Relaxed surfaces of BaB4N5H (Pnma)

Miller indices refer to the conventional cell with roughly a = 4.4 Å, b = 4.6 Å, c = 28.4 Å. A slab's termination, or an adsorbate's site, needn't be the most stable one. Unless it was free, the lattice is the bulk crystal's, which may come from another functional.

A (011) slab (48 B, 12 Ba, 12 H and 60 N atoms), relaxed in r2SCAN with the first 44 atoms held:
132
Lattice="4.3914 0 0 0 28.7659 0 0 0 27.5537" pbc="T T F"
Ba 3.383 3.42 12.419
Ba 3.204 17.803 12.419
H 2.216 0.538 12.883
N 3.235 0.681 12.86
H 4.371 14.921 12.883
N 3.352 15.064 12.86
N 1.395 13.662 13.086
B 2.82 13.72 13.077
N 0.8 28.045 13.086
B 3.767 28.103 13.077
B 0.676 12.453 13.281
N 3.601 12.477 13.277
B 1.52 26.836 13.281
N 2.986 26.86 13.277
N 1.404 11.21 13.481
B 2.864 11.236 13.477
N 0.791 25.593 13.481
B 3.723 25.619 13.477
B 0.668 9.983 13.679
N 3.6 10.001 13.676
B 1.527 24.366 13.679
N 2.987 24.384 13.676
N 1.404 8.752 13.878
B 2.864 8.769 13.875
N 0.791 23.135 13.878
B 3.723 23.152 13.875
B 0.668 7.517 14.077
N 3.6 7.542 14.072
B 1.528 21.9 14.077
N 2.987 21.925 14.072
N 1.406 6.275 14.277
B 2.872 6.299 14.273
N 0.79 20.658 14.277
B 3.715 20.682 14.273
B 0.624 5.033 14.477
N 3.591 5.091 14.468
B 1.572 19.416 14.477
N 2.996 19.474 14.468
N 1.157 3.689 14.693
H 2.176 3.832 14.67
N 1.039 18.072 14.693
H 0.02 18.215 14.67
Ba 1.008 0.95 15.135
Ba 1.187 15.333 15.135
Ba 3.499 2.353 8.043
Ba 3.088 16.736 8.043
H 4.345 14.121 8.43
H 2.242 28.504 8.43
N 1.325 12.961 8.546
B 2.738 13.013 8.545
N 0.871 27.344 8.546
B 3.849 27.396 8.545
B 0.606 11.746 8.573
N 3.527 11.748 8.569
B 1.59 26.129 8.573
N 3.06 26.131 8.569
N 1.334 10.469 8.678
B 2.795 10.505 8.69
N 3.352 14.35 8.682
N 0.862 24.852 8.678
B 3.792 24.888 8.69
N 3.235 28.733 8.682
B 0.603 9.246 8.872
N 3.532 9.248 8.864
B 1.593 23.629 8.872
N 3.055 23.631 8.864
N 1.339 8.001 9.089
B 2.801 8.023 9.089
N 0.856 22.384 9.089
B 3.786 22.406 9.089
B 0.607 6.777 9.331
N 3.536 6.786 9.318
B 1.589 21.16 9.331
N 3.051 21.169 9.318
N 1.344 5.532 9.562
B 2.812 5.549 9.569
N 0.852 19.915 9.562
B 3.775 19.932 9.569
B 0.565 4.293 9.766
N 3.532 4.336 9.814
B 1.63 18.676 9.766
N 3.055 18.719 9.814
N 1.121 2.935 9.873
N 1.075 17.318 9.873
H 2.129 3.131 9.97
H 0.066 17.514 9.97
Ba 1.069 0.105 10.578
Ba 1.126 14.488 10.578
Ba 3.322 4.264 16.975
Ba 3.265 18.647 16.975
H 2.262 1.239 17.584
H 4.325 15.622 17.584
N 0.86 0.034 17.739
N 3.27 1.435 17.681
N 1.336 14.417 17.739
N 3.317 15.818 17.681
B 3.826 0.077 17.788
B 2.761 14.459 17.788
B 0.616 13.204 17.985
N 3.54 13.221 17.991
B 1.58 27.587 17.985
N 3.048 27.604 17.991
N 1.341 11.967 18.236
B 2.802 11.976 18.223
N 0.855 26.35 18.236
B 3.785 26.359 18.223
B 0.605 10.729 18.465
N 3.535 10.751 18.465
B 1.591 25.112 18.465
N 3.052 25.134 18.465
N 1.337 9.505 18.69
B 2.799 9.507 18.682
N 0.859 23.888 18.69
B 3.788 23.89 18.682
N 1.156 4.402 18.872
B 0.599 8.248 18.863
N 3.529 8.284 18.876
N 1.039 18.785 18.872
B 1.597 22.631 18.863
N 3.058 22.666 18.876
B 0.543 5.74 19.009
N 3.521 5.791 19.008
N 1.331 7.005 18.985
B 2.801 7.007 18.98
B 1.653 20.123 19.009
N 3.066 20.174 19.008
N 0.865 21.388 18.985
B 3.786 21.39 18.98
H 2.149 4.631 19.124
H 0.047 19.014 19.124
Ba 0.892 2.016 19.511
Ba 1.303 16.399 19.511

A (001) slab (16 B, 4 Ba, 4 H and 20 N atoms), relaxed in r2SCAN:
44
Lattice="4.3914 0 0 0 4.5771 0 0 0 41.5209" pbc="T T F"
N 3.325 1.144 7.891
H 4.343 1.144 7.962
Ba 1.26 3.433 7.998
N 1.397 1.144 9.319
B 2.83 1.144 9.256
B 0.677 1.144 10.546
N 3.605 1.144 10.522
N 1.407 1.144 11.804
B 2.866 1.144 11.778
B 0.671 1.144 13.047
N 3.602 1.144 13.029
N 1.407 1.144 14.295
B 2.866 1.144 14.277
B 0.67 1.144 15.545
N 3.602 1.144 15.52
N 1.408 1.144 16.803
B 2.874 1.144 16.779
N 3.593 1.144 18.003
B 0.626 1.144 18.061
H 2.176 1.144 19.282
Ba 3.384 3.433 19.325
N 1.158 1.144 19.423
N 3.234 3.433 22.098
Ba 1.008 1.144 22.196
H 2.215 3.433 22.239
N 0.798 3.433 23.518
B 3.765 3.433 23.46
B 1.517 3.433 24.742
N 2.984 3.433 24.718
N 0.789 3.433 26.001
B 3.721 3.433 25.976
B 1.525 3.433 27.244
N 2.985 3.433 27.226
N 0.789 3.433 28.492
B 3.721 3.433 28.474
B 1.525 3.433 29.743
N 2.985 3.433 29.717
N 0.787 3.433 30.999
B 3.714 3.433 30.975
N 2.995 3.433 32.202
B 1.562 3.433 32.265
Ba 3.131 1.144 33.523
H 0.048 3.433 33.559
N 1.066 3.433 33.63

A (113) slab (64 B, 16 Ba, 16 H and 80 N atoms), relaxed in r2SCAN with the first 68 atoms held:
176
Lattice="6.343 0 0 2.7776 29.9483 0 0 0 27.7494" pbc="T T F"
B 4.692 8.784 11.839
B 3.66 15.83 11.846
Ba 1.91 10.113 11.855
N 5.061 10.197 11.907
N 3.163 14.505 11.949
N 3.712 6.05 12.001
Ba 3.175 25.046 11.978
N 6.368 25.144 11.987
B 3.202 4.703 12.11
H 3.983 28.082 12.106
N 2.192 2.024 12.324
B 5.18 22.244 12.322
B 1.688 0.663 12.423
N 4.676 20.883 12.42
B 3.666 18.205 12.634
H 5.663 24.774 12.639
N 3.156 16.857 12.744
N 3.706 8.402 12.795
N 1.808 12.71 12.838
N 3.278 27.711 12.757
Ba 6.471 27.809 12.767
B 3.208 7.077 12.899
Ba 4.958 12.794 12.889
B 2.176 14.123 12.905
N 2.192 4.385 13.115
B 1.682 3.034 13.222
N 4.683 23.24 13.202
N 0.673 0.304 13.418
B 3.666 20.574 13.427
N 3.156 19.219 13.534
H 7.445 12.614 13.581
B 2.909 28.88 13.554
B 2.146 16.499 13.734
N 1.635 15.137 13.84
N 2.193 6.764 13.91
B 1.682 5.403 14.015
N 0.672 2.682 14.215
H 2.726 9.288 14.169
B 3.696 22.97 14.196
B 0.162 1.328 14.322
N 3.155 21.597 14.331
B 2.146 18.868 14.527
N 8.266 28.609 14.547
N 1.636 17.516 14.635
B 1.652 7.778 14.844
Ba 5.213 9.107 14.86
N 2.02 9.191 14.912
B 6.963 14.825 14.851
N 0.672 5.044 15.006
N 6.465 13.499 14.954
Ba 6.478 24.04 14.983
N 3.328 24.138 14.992
B 6.505 3.697 15.115
H 7.286 27.076 15.111
N 5.495 1.018 15.329
B 2.14 21.238 15.327
N 7.979 19.878 15.425
B 7.768 29.605 15.428
B 6.969 17.199 15.639
H 2.622 23.768 15.644
N 6.459 15.852 15.748
N 7.008 7.396 15.8
N 5.11 11.704 15.843
N 6.581 26.705 15.762
Ba 3.43 26.803 15.771
B 6.511 6.071 15.904
Ba 1.918 11.788 15.894
B 5.479 13.117 15.91
H 3.875 26.482 7.11
H 2.232 11.439 7.859
N 3.957 26.066 8.033
B 3.449 24.81 8.148
N 2.987 23.613 8.396
N 2.49 8.773 8.454
N 7.71 19.458 8.607
N 0.877 4.579 8.654
N 1.723 11.245 8.726
N 5.616 0.581 8.77
B 1.792 7.695 8.79
Ba 4.832 10.89 8.787
B 7.935 20.726 8.817
B 6.461 3.543 8.928
B 1.522 9.815 8.889
N 6.273 15.458 8.865
Ba 6.625 26.312 8.929
B 6.355 16.747 9.054
B 8.272 23.297 9.31
H 7.271 29.203 9.27
B 6.604 5.59 9.425
N 0.766 7.001 9.383
N 7.726 21.921 9.437
Ba 3.471 28.893 9.503
B 4.971 1.507 9.552
N 5.413 2.958 9.57
B 6.682 19.234 9.581
N 6.719 9.453 9.718
N 6.081 17.903 9.693
Ba 1.706 13.758 9.82
N 4.965 13.627 9.937
B 5.232 15.042 9.86
B 6.341 8.1 10.025
N 6.619 28.695 9.954
N 7.714 24.282 10.162
N 5.416 5.359 10.292
B 4.836 4.005 10.384
B 6.67 21.605 10.448
N 3.836 1.274 10.517
N 6.167 20.234 10.512
H 4.235 13.609 10.662
B 5.094 17.504 10.722
B 6.098 29.858 10.669
N 4.656 16.114 10.78
N 5.282 7.774 10.953
B 4.799 6.385 11.084
H 5.755 10.343 11.168
B 6.72 24.012 11.163
B 3.257 2.298 11.346
N 3.746 3.682 11.269
N 6.185 22.623 11.318
B 5.164 19.885 11.515
N 4.65 18.522 11.616
N 5.013 29.607 11.583
N 5.521 3.38 16.133
B 5.007 2.016 16.234
N 7.936 22.243 16.167
B 6.914 19.603 16.403
N 6.763 29.227 16.431
N 6.425 18.219 16.481
H 4.416 11.559 16.582
B 6.228 27.837 16.586
B 5.372 15.517 16.665
N 4.889 14.127 16.796
B 5.077 4.397 17.027
N 5.515 5.787 16.969
H 5.936 8.292 17.088
B 6.851 21.992 17.081
N 4.004 1.667 17.237
N 6.335 20.628 17.232
B 3.501 0.296 17.302
B 5.335 17.896 17.365
N 4.755 16.542 17.457
N 5.234 27.567 17.587
B 3.83 13.801 17.724
N 5.206 8.275 17.812
N 6.329 23.155 17.796
B 4.939 6.86 17.889
Ba 2.122 8.144 17.929
N 3.452 12.448 18.031
N 4.09 3.999 18.057
B 3.489 2.667 18.169
N 4.758 18.943 18.179
B 5.2 20.395 18.197
Ba 3.135 22.957 18.246
B 3.567 16.311 18.324
N 5.223 29.929 18.312
N 3.062 14.9 18.367
B 4.677 28.553 18.44
H 5.677 22.647 18.48
B 3.816 5.155 18.695
B 3.711 18.358 18.821
Ba 6.324 25.537 18.82
B 2.236 1.176 18.933
N 3.898 6.443 18.885
B 2.306 12.087 18.86
N 2.105 10.656 19.023
Ba 5.339 11.012 18.962
B 2.036 14.206 18.96
N 4.555 21.32 18.979
N 2.461 2.443 19.143
N 2.951 17.322 19.095
N 1.338 13.129 19.295
N 3.619 28.236 19.354
B 3.157 27.039 19.602
N 2.648 25.783 19.716
H 1.596 10.463 19.89
H 2.731 25.368 20.639
